Relaxed structures from a DFT study of interstitial F at the basal ⟨a⟩ edge dislocation in Co (P63/mmc)

They can include metastable forms and reference structures, such as a clean host or a free molecule. Learned potentials proposed many of the starting structures, and made any amorphous part.

The defect in the dipole's cell (Co744F, net moment 1234.7 μB), relaxed in RPBE with the first 498 atoms held:
745
Lattice="39.1538 0 0 0.0682 24.4975 2.1788 0 0 8.7151" pbc="T T T"
Co 9.427 5.296 0.511
Co 12.111 5.293 0.528
Co 4.012 5.225 0.642
Co 6.728 5.303 0.561
Co 14.832 5.261 0.603
Co 19.924 0.987 0.742
Co 1.569 1.085 0.725
Co 17.309 1.12 0.718
Co 4.181 1.202 0.7
Co 14.694 1.227 0.691
Co 6.795 1.272 0.68
Co 9.428 1.291 0.673
Co 12.07 1.279 0.676
Co 25.227 4.828 0.71
Co 27.77 4.785 0.712
Co 32.853 4.818 0.712
Co 22.678 4.904 0.705
Co 35.397 4.888 0.71
Co 20.113 5.01 0.694
Co 37.952 4.985 0.704
Co 1.378 5.101 0.686
Co 17.511 5.135 0.667
Co 5.88 9.446 0.857
Co 10.704 9.447 0.927
Co 8.297 9.457 0.914
Co 13.114 9.45 0.887
Co 8.098 3.301 1.234
Co 10.758 3.294 1.22
Co 2.815 3.167 1.345
Co 16.056 3.208 1.316
Co 5.452 3.277 1.287
Co 13.414 3.287 1.257
Co 23.881 2.838 1.432
Co 21.295 2.939 1.408
Co 36.756 2.914 1.421
Co 0.197 3.033 1.391
Co 18.688 3.068 1.37
Co 26.546 6.84 1.409
Co 29.05 6.818 1.407
Co 31.555 6.834 1.409
Co 24.046 6.899 1.417
Co 34.058 6.886 1.416
Co 21.556 6.989 1.432
Co 36.555 6.968 1.428
Co 39.034 7.077 1.449
Co 24.162 10.996 1.392
Co 21.711 11.099 1.433
Co 36.426 11.074 1.426
Co 19.091 7.109 1.463
Co 2.326 7.209 1.496
Co 16.668 7.256 1.538
Co 19.27 11.233 1.478
Co 38.873 11.199 1.466
Co 2.159 11.333 1.507
Co 16.831 11.371 1.524
Co 19.377 15.364 1.459
Co 2.073 15.455 1.482
Co 4.541 15.55 1.504
Co 16.923 15.485 1.489
Co 7.018 15.61 1.521
Co 9.498 15.634 1.53
Co 11.977 15.621 1.527
Co 14.454 15.571 1.511
Co 4.726 7.351 1.606
Co 4.603 11.448 1.552
Co 7.053 11.51 1.598
Co 9.497 11.519 1.625
Co 11.937 11.513 1.614
Co 14.385 11.471 1.573
Co 7.105 7.394 1.748
Co 14.284 7.38 1.679
Co 9.499 7.357 1.81
Co 11.901 7.366 1.789
Co 8.084 5.301 2.708
Co 10.768 5.293 2.689
Co 13.466 5.29 2.739
Co 2.685 5.163 2.847
Co 16.184 5.202 2.819
Co 5.364 5.279 2.782
Co 24.104 8.946 2.848
Co 26.58 8.887 2.831
Co 29.059 8.865 2.824
Co 31.539 8.88 2.83
Co 34.017 8.931 2.846
Co 21.736 13.16 2.842
Co 21.228 0.921 2.93
Co 0.264 1.021 2.915
Co 2.875 1.147 2.892
Co 18.617 1.054 2.909
Co 5.487 1.244 2.867
Co 16.001 1.18 2.883
Co 8.109 1.286 2.854
Co 10.75 1.288 2.852
Co 13.384 1.26 2.861
Co 26.499 4.802 2.89
Co 34.124 4.849 2.89
Co 23.953 4.862 2.887
Co 36.673 4.933 2.886
Co 0.084 5.042 2.875
Co 21.398 4.954 2.88
Co 18.818 5.07 2.862
Co 21.639 9.041 2.872
Co 36.488 9.019 2.867
Co 38.945 9.135 2.894
Co 19.189 9.169 2.905
Co 2.234 9.27 2.934
Co 19.297 13.301 2.887
Co 38.848 13.268 2.879
Co 2.138 13.397 2.919
Co 16.854 13.429 2.932
Co 19.474 17.422 2.902
Co 2 17.507 2.923
Co 17 17.535 2.927
Co 4.494 17.596 2.936
Co 14.507 17.618 2.94
Co 6.996 17.656 2.944
Co 9.501 17.681 2.947
Co 12.005 17.668 2.946
Co 1.774 21.559 2.94
Co 17.234 21.588 2.938
Co 4.356 21.657 2.92
Co 6.929 21.723 2.91
Co 12.077 21.736 2.91
Co 14.652 21.68 2.919
Co 9.502 21.751 2.907
Co 16.754 9.315 2.956
Co 4.665 9.403 2.997
Co 14.325 9.43 3.032
Co 4.591 13.5 2.958
Co 14.402 13.522 2.971
Co 7.047 13.562 2.987
Co 9.499 13.581 2.998
Co 11.949 13.57 2.994
Co 19.834 21.465 2.972
Co 9.501 9.449 3.107
Co 7.091 9.462 3.068
Co 11.908 9.45 3.091
Co 6.774 3.299 3.437
Co 9.428 3.297 3.399
Co 12.088 3.293 3.412
Co 1.503 3.099 3.549
Co 17.375 3.14 3.523
Co 4.133 3.23 3.496
Co 14.736 3.26 3.465
Co 22.59 2.884 3.6
Co 19.995 3.001 3.57
Co 38.051 2.971 3.586
Co 27.798 6.824 3.586
Co 30.302 6.821 3.586
Co 22.799 6.94 3.602
Co 25.295 6.865 3.591
Co 32.807 6.855 3.591
Co 35.308 6.923 3.6
Co 20.319 7.046 3.622
Co 37.798 7.02 3.615
Co 1.109 7.141 3.646
Co 22.936 11.042 3.591
Co 37.65 11.134 3.625
Co 20.49 11.164 3.634
Co 20.598 15.294 3.617
Co 0.845 15.397 3.647
Co 3.142 19.59 3.646
Co 15.861 19.616 3.647
Co 5.689 19.667 3.643
Co 8.231 19.712 3.642
Co 10.772 19.718 3.642
Co 13.314 19.685 3.644
Co 21.213 23.411 3.63
Co 18.601 23.545 3.607
Co 3.012 23.633 3.595
Co 5.606 23.722 3.579
Co 13.402 23.739 3.573
Co 15.998 23.662 3.589
Co 8.2 23.768 3.565
Co 10.802 23.773 3.561
Co 17.873 7.18 3.671
Co 3.531 7.281 3.721
Co 0.939 11.266 3.665
Co 18.051 11.304 3.68
Co 3.38 11.396 3.708
Co 15.61 11.429 3.727
Co 18.152 15.428 3.654
Co 3.305 15.506 3.672
Co 15.69 15.533 3.68
Co 5.779 15.585 3.692
Co 8.258 15.627 3.706
Co 10.738 15.632 3.709
Co 13.216 15.601 3.699
Co 18.421 19.517 3.656
Co 15.473 7.331 3.782
Co 5.828 11.487 3.755
Co 8.277 11.519 3.794
Co 10.717 11.517 3.803
Co 13.16 11.499 3.775
Co 5.916 7.396 3.861
Co 13.095 7.382 3.925
Co 8.299 7.373 3.97
Co 10.701 7.354 3.988
Co 6.728 5.302 4.919
Co 9.427 5.296 4.868
Co 12.111 5.294 4.886
Co 14.694 1.227 5.049
Co 6.795 1.272 5.037
Co 9.428 1.291 5.031
Co 12.07 1.279 5.034
Co 1.378 5.101 5.043
Co 17.511 5.135 5.024
Co 4.011 5.226 4.999
Co 14.831 5.261 4.96
Co 25.342 8.911 5.017
Co 27.82 8.871 5.004
Co 30.299 8.868 5.004
Co 32.779 8.901 5.016
Co 22.87 8.989 5.038
Co 35.254 8.971 5.035
Co 20.517 13.23 5.044
Co 19.924 0.987 5.099
Co 1.569 1.085 5.083
Co 17.309 1.12 5.075
Co 4.181 1.202 5.058
Co 25.227 4.828 5.067
Co 27.77 4.785 5.07
Co 32.853 4.818 5.07
Co 22.678 4.904 5.063
Co 35.397 4.888 5.068
Co 20.113 5.01 5.052
Co 37.952 4.985 5.061
Co 20.412 9.102 5.065
Co 37.719 9.074 5.058
Co 1.014 9.201 5.09
Co 17.97 9.241 5.106
Co 3.45 9.34 5.14
Co 0.915 13.334 5.078
Co 18.077 13.368 5.088
Co 3.363 13.453 5.117
Co 15.628 13.481 5.131
Co 18.241 17.482 5.096
Co 3.245 17.555 5.109
Co 5.744 17.63 5.119
Co 13.257 17.647 5.123
Co 15.755 17.58 5.113
Co 8.248 17.673 5.125
Co 10.753 17.679 5.126
Co 18.531 21.53 5.132
Co 3.067 21.612 5.108
Co 15.941 21.639 5.106
Co 5.642 21.695 5.093
Co 8.215 21.742 5.087
Co 10.789 21.749 5.087
Co 13.364 21.713 5.092
Co 5.88 9.446 5.214
Co 15.539 9.382 5.171
Co 13.114 9.45 5.245
Co 5.819 13.536 5.153
Co 8.274 13.576 5.174
Co 10.724 13.579 5.176
Co 13.175 13.552 5.164
Co 10.704 9.447 5.285
Co 8.297 9.457 5.272
Co 5.452 3.278 5.645
Co 8.099 3.301 5.591
Co 10.759 3.294 5.577
Co 13.414 3.287 5.615
Co 0.197 3.033 5.748
Co 18.688 3.068 5.727
Co 2.815 3.167 5.703
Co 16.056 3.208 5.674
Co 24.162 10.996 5.749
Co 6.902 23.75 5.75
Co 9.5 23.775 5.739
Co 12.103 23.761 5.744
Co 23.881 2.838 5.789
Co 21.295 2.939 5.766
Co 36.756 2.914 5.778
Co 26.546 6.84 5.767
Co 29.05 6.818 5.765
Co 31.555 6.834 5.767
Co 24.046 6.899 5.774
Co 34.058 6.886 5.774
Co 21.556 6.989 5.789
Co 36.555 6.968 5.786
Co 19.091 7.109 5.82
Co 39.034 7.077 5.806
Co 21.711 11.099 5.791
Co 36.426 11.074 5.784
Co 19.27 11.233 5.835
Co 38.873 11.199 5.823
Co 19.377 15.364 5.816
Co 2.073 15.455 5.839
Co 16.923 15.485 5.847
Co 1.865 19.542 5.828
Co 19.71 19.459 5.843
Co 4.416 19.633 5.823
Co 17.138 19.57 5.829
Co 6.96 19.694 5.821
Co 9.501 19.72 5.82
Co 12.043 19.706 5.822
Co 14.587 19.655 5.824
Co 19.906 23.478 5.797
Co 1.712 23.575 5.783
Co 17.298 23.608 5.777
Co 4.309 23.683 5.766
Co 14.7 23.706 5.76
Co 2.326 7.209 5.854
Co 16.668 7.256 5.895
Co 2.159 11.333 5.865
Co 4.603 11.448 5.91
Co 16.831 11.371 5.882
Co 14.385 11.471 5.93
Co 4.541 15.55 5.861
Co 7.018 15.61 5.879
Co 9.498 15.634 5.888
Co 11.977 15.621 5.884
Co 14.454 15.571 5.869
Co 4.726 7.352 5.964
Co 14.284 7.38 6.036
Co 7.053 11.51 5.956
Co 9.497 11.519 5.982
Co 11.937 11.513 5.972
Co 7.105 7.393 6.106
Co 11.901 7.366 6.147
Co 9.498 7.357 6.167
Co 10.768 5.293 7.047
Co 5.364 5.28 7.14
Co 8.084 5.301 7.065
Co 13.467 5.29 7.097
Co 2.875 1.147 7.249
Co 5.487 1.244 7.225
Co 16.001 1.18 7.24
Co 8.109 1.286 7.211
Co 10.75 1.288 7.21
Co 13.385 1.26 7.218
Co 26.499 4.802 7.247
Co 34.124 4.849 7.248
Co 23.953 4.862 7.244
Co 36.673 4.933 7.244
Co 0.084 5.042 7.233
Co 21.398 4.954 7.237
Co 18.818 5.07 7.22
Co 2.685 5.163 7.205
Co 16.184 5.202 7.176
Co 24.104 8.946 7.205
Co 26.58 8.887 7.188
Co 29.059 8.865 7.181
Co 31.539 8.88 7.188
Co 34.017 8.931 7.204
Co 21.639 9.041 7.229
Co 36.488 9.019 7.225
Co 21.736 13.16 7.199
Co 19.297 13.3 7.245
Co 38.848 13.268 7.237
Co 21.228 0.921 7.288
Co 0.264 1.021 7.273
Co 18.617 1.054 7.266
Co 38.945 9.135 7.252
Co 19.189 9.169 7.262
Co 2.234 9.27 7.291
Co 16.754 9.314 7.314
Co 2.138 13.397 7.276
Co 16.854 13.429 7.289
Co 4.591 13.5 7.315
Co 14.402 13.522 7.328
Co 7.047 13.562 7.345
Co 19.474 17.422 7.259
Co 2 17.507 7.28
Co 17.001 17.535 7.285
Co 4.494 17.596 7.293
Co 14.507 17.618 7.297
Co 6.996 17.656 7.302
Co 9.501 17.681 7.305
Co 12.005 17.668 7.304
Co 19.834 21.465 7.33
Co 1.774 21.558 7.298
Co 17.234 21.588 7.296
Co 4.356 21.658 7.278
Co 6.929 21.723 7.268
Co 12.077 21.736 7.267
Co 14.652 21.68 7.276
Co 9.502 21.751 7.265
Co 4.665 9.403 7.354
Co 14.325 9.43 7.389
Co 7.091 9.461 7.426
Co 11.908 9.45 7.449
Co 9.499 13.581 7.356
Co 11.949 13.57 7.351
Co 9.501 9.449 7.464
Co 6.773 3.299 7.794
Co 9.428 3.296 7.756
Co 12.088 3.293 7.769
Co 14.736 3.26 7.823
Co 19.995 3.001 7.927
Co 38.051 2.971 7.944
Co 1.503 3.099 7.906
Co 17.375 3.14 7.881
Co 4.133 3.23 7.853
Co 27.798 6.824 7.944
Co 30.302 6.821 7.944
Co 25.295 6.865 7.948
Co 32.807 6.855 7.948
Co 22.936 11.042 7.948
Co 5.605 23.722 7.937
Co 13.402 23.739 7.93
Co 15.998 23.662 7.947
Co 8.2 23.768 7.922
Co 10.802 23.773 7.919
Co 22.59 2.884 7.958
Co 22.799 6.94 7.959
Co 35.308 6.923 7.958
Co 20.319 7.046 7.98
Co 37.798 7.02 7.973
Co 1.109 7.141 8.003
Co 17.873 7.18 8.028
Co 37.65 11.134 7.982
Co 20.49 11.164 7.992
Co 0.939 11.266 8.022
Co 18.051 11.304 8.037
Co 20.598 15.294 7.975
Co 0.845 15.397 8.005
Co 18.152 15.428 8.011
Co 3.305 15.506 8.03
Co 15.69 15.532 8.037
Co 5.779 15.585 8.049
Co 18.421 19.517 8.013
Co 3.142 19.59 8.003
Co 15.861 19.616 8.005
Co 5.689 19.667 8
Co 8.231 19.712 7.999
Co 10.772 19.718 8
Co 13.314 19.685 8.001
Co 21.214 23.411 7.987
Co 18.601 23.545 7.965
Co 3.012 23.633 7.953
Co 3.531 7.281 8.078
Co 15.473 7.33 8.139
Co 3.38 11.396 8.066
Co 15.61 11.429 8.085
Co 5.828 11.487 8.112
Co 13.16 11.5 8.132
Co 8.258 15.627 8.063
Co 10.738 15.632 8.067
Co 13.216 15.601 8.056
Co 5.916 7.397 8.218
Co 8.276 11.519 8.152
Co 10.717 11.517 8.16
Co 8.298 7.372 8.327
Co 10.701 7.354 8.346
Co 13.095 7.382 8.282
Co 25.342 8.911 9.374
Co 27.82 8.871 9.362
Co 30.299 8.868 9.361
Co 32.779 8.901 9.373
Co 22.87 8.989 9.395
Co 35.254 8.971 9.392
Co 20.412 9.102 9.423
Co 37.719 9.074 9.416
Co 1.014 9.201 9.448
Co 20.517 13.23 9.401
Co 0.915 13.334 9.435
Co 18.077 13.368 9.446
Co 5.642 21.695 9.45
Co 8.215 21.742 9.444
Co 10.789 21.749 9.444
Co 13.364 21.713 9.449
Co 17.97 9.241 9.464
Co 3.45 9.34 9.498
Co 15.539 9.382 9.529
Co 3.363 13.453 9.475
Co 5.819 13.536 9.511
Co 15.628 13.481 9.489
Co 8.274 13.576 9.531
Co 10.724 13.579 9.534
Co 13.175 13.551 9.521
Co 18.241 17.482 9.453
Co 3.245 17.555 9.466
Co 5.744 17.63 9.477
Co 13.257 17.647 9.48
Co 15.755 17.58 9.471
Co 8.248 17.673 9.482
Co 10.753 17.679 9.484
Co 18.531 21.53 9.49
Co 3.066 21.612 9.465
Co 15.941 21.639 9.463
Co 1.712 23.575 10.14
Co 17.298 23.608 10.134
Co 4.309 23.683 10.124
Co 6.902 23.75 10.108
Co 14.7 23.706 10.117
Co 9.5 23.776 10.097
Co 12.103 23.761 10.102
Co 1.865 19.542 10.185
Co 19.71 19.459 10.2
Co 4.416 19.632 10.18
Co 17.138 19.57 10.187
Co 6.96 19.694 10.178
Co 9.501 19.72 10.178
Co 12.043 19.706 10.179
Co 14.587 19.655 10.181
Co 19.906 23.478 10.154
Co 35.527 0.856 0.75
Co 38.124 0.968 0.74
Co 30.311 4.776 0.708
Co 27.713 0.736 0.769
Co 30.328 0.719 0.769
Co 25.118 0.783 0.766
Co 32.936 0.779 0.758
Co 22.523 0.871 0.757
Co 29.031 2.738 1.441
Co 26.456 2.776 1.439
Co 31.604 2.759 1.439
Co 34.18 2.829 1.432
Co 26.611 10.926 1.374
Co 29.064 10.899 1.365
Co 31.521 10.917 1.372
Co 33.977 10.978 1.398
Co 24.236 15.085 1.38
Co 33.892 15.096 1.37
Co 21.813 15.225 1.424
Co 36.327 15.208 1.424
Co 38.77 15.333 1.455
Co 29.064 17.042 2.586
Co 31.449 17.003 2.629
Co 26.699 17.146 2.657
Co 29.067 12.938 2.754
Co 24.176 13.046 2.81
Co 26.618 12.971 2.77
Co 31.514 12.953 2.771
Co 33.967 13.029 2.804
Co 36.407 13.142 2.845
Co 24.317 17.143 2.776
Co 33.824 17.158 2.783
Co 23.826 0.818 2.943
Co 34.224 0.802 2.936
Co 36.822 0.906 2.925
Co 29.041 4.775 2.889
Co 31.58 4.793 2.889
Co 21.916 17.285 2.862
Co 36.233 17.271 2.861
Co 38.68 17.391 2.898
Co 38.364 21.449 2.944
Co 26.424 0.743 2.952
Co 29.031 0.707 2.964
Co 31.62 0.727 2.956
Co 25.04 21.245 3.032
Co 33.156 21.237 3.021
Co 22.43 21.341 2.997
Co 35.776 21.339 2.963
F 30.408 19.464 3.123
Co 27.683 21.214 3.084
Co 30.422 21.438 3.076
Co 27.837 10.907 3.546
Co 30.292 10.902 3.545
Co 27.864 14.991 3.467
Co 30.27 14.984 3.479
Co 32.691 15.016 3.513
Co 25.458 15.061 3.525
Co 27.746 2.749 3.617
Co 30.318 2.745 3.619
Co 25.171 2.801 3.614
Co 32.889 2.787 3.612
Co 35.465 2.868 3.604
Co 32.75 10.942 3.562
Co 25.385 10.954 3.561
Co 35.203 11.024 3.591
Co 35.113 15.148 3.578
Co 23.028 15.154 3.582
Co 37.549 15.27 3.619
Co 0.607 19.486 3.649
Co 31.787 23.24 3.648
Co 23.811 23.311 3.647
Co 34.386 23.295 3.633
Co 36.982 23.404 3.622
Co 0.421 23.521 3.61
Co 23.572 19.276 3.714
Co 34.685 19.274 3.669
Co 20.985 19.397 3.675
Co 37.224 19.378 3.656
Co 26.413 23.236 3.656
Co 29.038 23.225 3.656
Co 32.265 19.053 3.817
Co 26.173 19.224 3.775
Co 28.589 19.058 3.95
Co 27.858 16.971 4.825
Co 30.249 17.067 4.778
Co 27.844 12.947 4.937
Co 30.29 12.932 4.937
Co 32.639 16.988 4.914
Co 25.494 17.114 4.896
Co 25.395 13 4.963
Co 32.742 12.981 4.968
Co 22.954 13.1 5.005
Co 35.188 13.079 5.002
Co 37.626 13.205 5.042
Co 23.117 17.214 5.004
Co 35.024 17.208 5.008
Co 27.722 0.714 5.133
Co 30.326 0.698 5.129
Co 25.121 0.776 5.124
Co 32.931 0.756 5.117
Co 22.524 0.869 5.114
Co 35.527 0.853 5.106
Co 38.124 0.966 5.098
Co 30.31 4.78 5.067
Co 37.451 17.333 5.063
Co 0.76 17.448 5.091
Co 20.7 17.353 5.064
Co 37.068 21.388 5.132
Co 0.496 21.507 5.117
Co 26.379 21.193 5.247
Co 23.742 21.276 5.195
Co 34.459 21.261 5.168
Co 21.128 21.403 5.161
Co 29.043 21.139 5.312
Co 31.8 21.133 5.271
Co 29.072 14.978 5.649
Co 26.61 10.926 5.732
Co 29.064 10.898 5.724
Co 31.521 10.914 5.731
Co 26.65 14.985 5.683
Co 31.473 14.979 5.673
Co 24.24 15.099 5.734
Co 33.912 15.058 5.738
Co 29.034 2.737 5.794
Co 26.46 2.77 5.793
Co 31.602 2.757 5.79
Co 34.175 2.824 5.785
Co 33.978 10.978 5.757
Co 21.813 15.225 5.782
Co 36.332 15.211 5.779
Co 38.772 15.334 5.813
Co 35.931 19.32 5.848
Co 38.489 19.432 5.831
Co 30.414 23.141 5.814
Co 27.748 23.192 5.829
Co 33.061 23.229 5.809
Co 25.12 23.254 5.832
Co 35.675 23.338 5.805
Co 22.512 23.356 5.817
Co 38.275 23.458 5.795
Co 24.909 19.23 5.942
Co 33.353 19.173 5.889
Co 22.281 19.336 5.873
Co 27.552 19.128 6.037
Co 30.385 19.147 6.018
Co 29.058 17.084 6.932
Co 26.671 17.04 7.022
Co 31.436 17.062 6.983
Co 29.063 12.936 7.113
Co 26.623 12.965 7.134
Co 31.517 12.951 7.131
Co 33.826 17.121 7.143
Co 24.308 17.153 7.136
Co 29.041 4.775 7.245
Co 31.58 4.793 7.245
Co 24.175 13.042 7.163
Co 33.963 13.025 7.17
Co 36.405 13.142 7.201
Co 21.913 17.285 7.22
Co 36.23 17.272 7.221
Co 26.417 0.748 7.305
Co 29.019 0.71 7.306
Co 31.637 0.734 7.297
Co 23.822 0.821 7.297
Co 34.233 0.812 7.288
Co 36.825 0.909 7.281
Co 38.679 17.391 7.257
Co 35.771 21.328 7.328
Co 38.361 21.447 7.302
Co 25.057 21.227 7.404
Co 27.693 21.168 7.447
Co 33.16 21.219 7.365
Co 22.434 21.337 7.355
Co 30.433 21.121 7.496
Co 27.868 15.012 7.84
Co 30.273 14.975 7.817
Co 27.837 10.908 7.906
Co 30.292 10.899 7.902
Co 32.75 10.941 7.921
Co 25.383 10.954 7.921
Co 25.446 15.029 7.886
Co 32.686 15.037 7.879
Co 35.117 15.138 7.94
Co 23.027 15.156 7.94
Co 30.318 2.742 7.973
Co 25.171 2.804 7.97
Co 27.746 2.753 7.973
Co 32.889 2.792 7.969
Co 35.466 2.872 7.961
Co 35.204 11.024 7.95
Co 37.55 15.27 7.977
Co 32.019 19.17 7.999
Co 34.64 19.26 8.04
Co 20.985 19.397 8.033
Co 37.213 19.376 8.013
Co 0.605 19.485 8.007
Co 26.434 23.224 8.01
Co 29.084 23.17 7.988
Co 31.743 23.198 7.977
Co 23.816 23.303 8.002
Co 34.371 23.291 7.989
Co 36.979 23.4 7.978
Co 0.42 23.52 7.967
Co 28.928 19.16 8.126
Co 23.586 19.279 8.079
Co 26.244 19.165 8.157
Co 30.222 17.004 9.114
Co 27.864 17.126 9.14
Co 32.606 17.115 9.24
Co 30.287 12.939 9.294
Co 25.4 13.004 9.329
Co 27.84 12.953 9.296
Co 32.742 12.987 9.325
Co 25.494 17.067 9.255
Co 22.955 13.097 9.361
Co 35.184 13.085 9.365
Co 37.624 13.204 9.399
Co 23.119 17.217 9.364
Co 35.013 17.203 9.367
Co 37.446 17.332 9.42
Co 0.759 17.448 9.448
Co 20.7 17.353 9.423
Co 34.468 21.274 9.525
Co 21.128 21.404 9.518
Co 37.069 21.389 9.49
Co 0.496 21.506 9.475
Co 26.365 21.204 9.601
Co 29.033 21.197 9.618
Co 31.859 21.231 9.568
Co 23.741 21.278 9.556
Co 30.559 19.209 9.867
Co 26.663 15.038 10.039
Co 29.065 14.986 10.002
Co 31.474 14.983 10.019
Co 30.421 23.213 10.149
Co 33.312 19.219 10.217
Co 22.284 19.337 10.229
Co 35.921 19.32 10.197
Co 38.485 19.431 10.187
Co 27.747 23.206 10.186
Co 25.12 23.266 10.184
Co 33.074 23.258 10.175
Co 35.679 23.348 10.16
Co 22.513 23.358 10.173
Co 38.276 23.459 10.152
Co 24.929 19.213 10.283
Co 27.616 19.222 10.314
